Relaxed structures: R3m NiS(02-21) on Cmcm YGe(111)

1 cell of NiS(02-21) on 1 of YGe(111), with [1-102] along [1-10]; the film is strained by +1.6% and −2.6% in the plane and +0.4% along its normal. The learned potential PET-MAD placed the film on the substrate, for up to three pairs of terminations. DFT then relaxed up to 6 Å on each side of the interface, with the rest of the substrate held and the rest of the film rigid, and the same atoms of each slab alone.

The interface (10 Ge, 15 Ni, 15 S and 10 Y atoms), relaxed in r2SCAN+rVV10:
50
Lattice="5.7545 0 0 1.5889 5.595 0 0 0 38.4" pbc="T T F"
Ge 4.675 0.444 6.935
Y 6.052 3.143 7.184
Ge 3.187 2.414 7.748
Y 3.339 5.412 7.75
Ge 4.79 3.333 9.788
Y 4.555 0.382 9.917
Y 1.802 2.559 10.524
Ge 3.139 5.21 10.675
Ge 3.223 0.515 12.556
Y 4.551 3.161 12.706
Y 1.805 5.33 13.331
Ge 1.544 2.381 13.481
Ge 3.223 3.328 15.389
Y 2.982 0.384 15.492
Y 5.972 2.563 16.139
Ge 1.554 5.189 16.251
Ge 1.569 0.562 18.068
Y 2.991 3.211 18.446
Y 6.001 5.47 18.942
Ge 5.799 2.509 19.017
Ni 3.582 5.216 20.294
S 2.7 1.685 20.626
S 1.653 5.333 21.13
Ni 4.79 1.787 21.205
Ni 0.991 3.23 21.153
S 4.641 3.964 21.674
Ni 0.921 1.103 22.646
S 4.628 1.284 23.427
S 1.43 3.089 23.377
Ni 3.571 3.291 23.732
Ni 5.509 4.781 23.733
S 3.451 5.481 24.234
Ni 5.605 2.623 25.031
S 3.569 2.751 25.916
S 6.027 4.636 25.912
Ni 2.788 0.693 26.217
Ni 2.446 4.809 26.223
S 0.742 1.404 26.749
Ni 4.467 4.143 27.49
S 3.292 0.546 28.404
S 2.443 4.288 28.407
Ni 1.691 2.219 28.747
Ni 5.465 0.723 28.752
S 5.386 2.902 29.09
Ni 1.72 0.105 30.08
Ni 4.314 2.302 30.908
Ni 6.271 3.79 30.895
S 5.416 0.238 30.973
S 2.16 2.134 30.972
S 4.311 4.346 31.51

The strained slab of R3m NiS(02-21) alone (15 Ni and 15 S atoms), relaxed in r2SCAN+rVV10:
30
Lattice="5.7545 0 0 1.5889 5.595 0 0 0 25.6" pbc="T T F"
S 2.576 2.299 7.151
S 1.78 5.575 7.698
Ni 2.344 0.333 7.776
Ni 1.068 3.515 8.195
Ni 4.412 1.956 8.254
S 4.751 4.128 8.608
Ni 0.807 1.192 9.417
S 4.607 1.31 10.337
S 1.407 3.099 10.33
Ni 3.578 3.308 10.628
Ni 5.503 4.794 10.641
S 3.383 5.512 11.112
Ni 5.586 2.667 11.965
S 3.541 2.809 12.817
S 5.999 4.695 12.813
Ni 2.761 0.752 13.118
Ni 2.418 4.868 13.124
S 0.714 1.463 13.65
Ni 4.439 4.202 14.391
S 3.265 0.605 15.306
S 2.415 4.347 15.308
Ni 1.663 2.278 15.648
Ni 5.437 0.782 15.654
S 5.358 2.961 15.992
Ni 1.692 0.164 16.981
Ni 4.287 2.361 17.809
Ni 6.243 3.849 17.796
S 5.388 0.296 17.874
S 2.133 2.193 17.873
S 4.283 4.405 18.412
